Relaxed structures: Fm-3m YSe(100) on Fm-3m Li2Se(110)

3 cells of YSe(100) on 2 of Li2Se(110), with [011] along [1-10]; the film is strained by +3.7% and −2.2% in the plane and +0.1% along its normal. The learned potential PET-MAD placed the film on the substrate, for up to three pairs of terminations. DFT then relaxed up to 6 Å on each side of the interface, with the rest of the substrate held and the rest of the film rigid, and the same atoms of each slab alone.

The interface (36 Li, 33 Se and 15 Y atoms), relaxed in r2SCAN+rVV10:
84
Lattice="4.2101 0 0 0 11.9079 0 0 0 44.8" pbc="T T F"
Se 0.004 -0.001 6.847
Se 0.004 5.953 6.847
Li 2.109 4.629 6.945
Li 2.109 10.583 6.945
Li 2.107 1.322 6.951
Li 2.107 7.276 6.951
Li 4.21 1.465 8.93
Se 2.108 2.977 8.89
Li 0 4.489 8.933
Li 4.21 7.419 8.93
Se 2.108 8.931 8.89
Li 0 10.443 8.933
Se 0.001 0 11.043
Li 2.105 1.487 11.026
Li 2.109 4.47 11.027
Se 0.001 5.954 11.043
Li 2.105 7.441 11.026
Li 2.109 10.424 11.027
Li 0 1.489 13.121
Se 2.105 2.977 13.121
Li 0 4.465 13.121
Li 0 7.442 13.121
Se 2.105 8.931 13.121
Li 0 10.419 13.121
Se 0 0 15.226
Li 2.105 1.489 15.226
Li 2.105 4.465 15.226
Se 0 5.954 15.226
Li 2.105 7.442 15.226
Li 2.105 10.419 15.226
Li 0 1.489 17.331
Se 2.105 2.977 17.331
Li 0 4.465 17.331
Li 0 7.442 17.331
Se 2.105 8.931 17.331
Li 0 10.419 17.331
Se 4.208 0.037 19.428
Se 4.208 5.917 19.428
Li 2.103 7.408 19.395
Li 2.104 10.454 19.395
Li 2.103 1.515 19.466
Li 2.103 4.439 19.466
Li 4.207 7.488 21.431
Se 2.102 8.932 21.449
Li 4.207 10.375 21.431
Li 4.207 1.472 21.584
Li 4.207 4.483 21.584
Se 2.102 2.978 21.703
Se 4.206 6.149 23.536
Se 4.206 11.715 23.535
Li 2.101 7.524 23.557
Li 2.101 10.34 23.558
Li 2.101 1.263 23.701
Li 2.101 4.693 23.701
Se 2.1 8.934 25.961
Se 2.1 1.059 26.319
Se 2.1 4.902 26.32
Y 4.205 6.872 26.402
Y 4.205 10.997 26.401
Y 4.205 2.981 26.63
Y 2.1 8.934 29.021
Y 2.1 0.955 29.207
Y 2.1 5.007 29.207
Se 4.205 6.974 29.24
Se 4.205 10.895 29.24
Se 4.205 2.981 29.329
Se 2.098 0.997 32.09
Y 4.203 2.982 32.09
Se 2.098 4.966 32.09
Y 4.203 6.951 32.09
Se 2.098 8.936 32.09
Y 4.203 10.92 32.09
Se 4.203 2.979 34.882
Se 4.203 6.948 34.882
Se 4.203 10.918 34.882
Y 2.099 0.992 35.017
Y 2.099 4.962 35.017
Y 2.099 8.931 35.017
Y 4.202 2.979 37.6
Y 4.202 6.949 37.6
Y 4.202 10.918 37.6
Se 2.097 0.996 37.981
Se 2.097 4.965 37.981
Se 2.097 8.934 37.981

The strained slab of Fm-3m YSe(100) alone (15 Se and 15 Y atoms), relaxed in r2SCAN+rVV10:
30
Lattice="4.2101 0 0 0 11.9079 0 0 0 25.6" pbc="T T F"
Se 2.1 0.999 6.83
Se 2.1 4.968 6.83
Se 2.1 8.937 6.829
Y 4.205 2.984 7.303
Y 4.205 6.953 7.303
Y 4.205 10.921 7.303
Y 2.101 0.999 9.816
Y 2.101 4.967 9.816
Y 2.101 8.937 9.815
Se 4.206 2.983 10.028
Se 4.206 6.952 10.028
Se 4.206 10.922 10.028
Se 2.102 1 12.806
Y 4.207 2.985 12.806
Se 2.102 4.97 12.806
Y 4.207 6.954 12.806
Se 2.102 8.939 12.806
Y 4.207 10.924 12.806
Se 4.206 2.982 15.598
Se 4.206 6.952 15.598
Se 4.206 10.921 15.598
Y 2.103 0.996 15.733
Y 2.103 4.965 15.733
Y 2.103 8.934 15.733
Y 4.205 2.983 18.316
Y 4.205 6.952 18.316
Y 4.205 10.921 18.316
Se 2.1 0.999 18.697
Se 2.1 4.969 18.697
Se 2.1 8.938 18.697
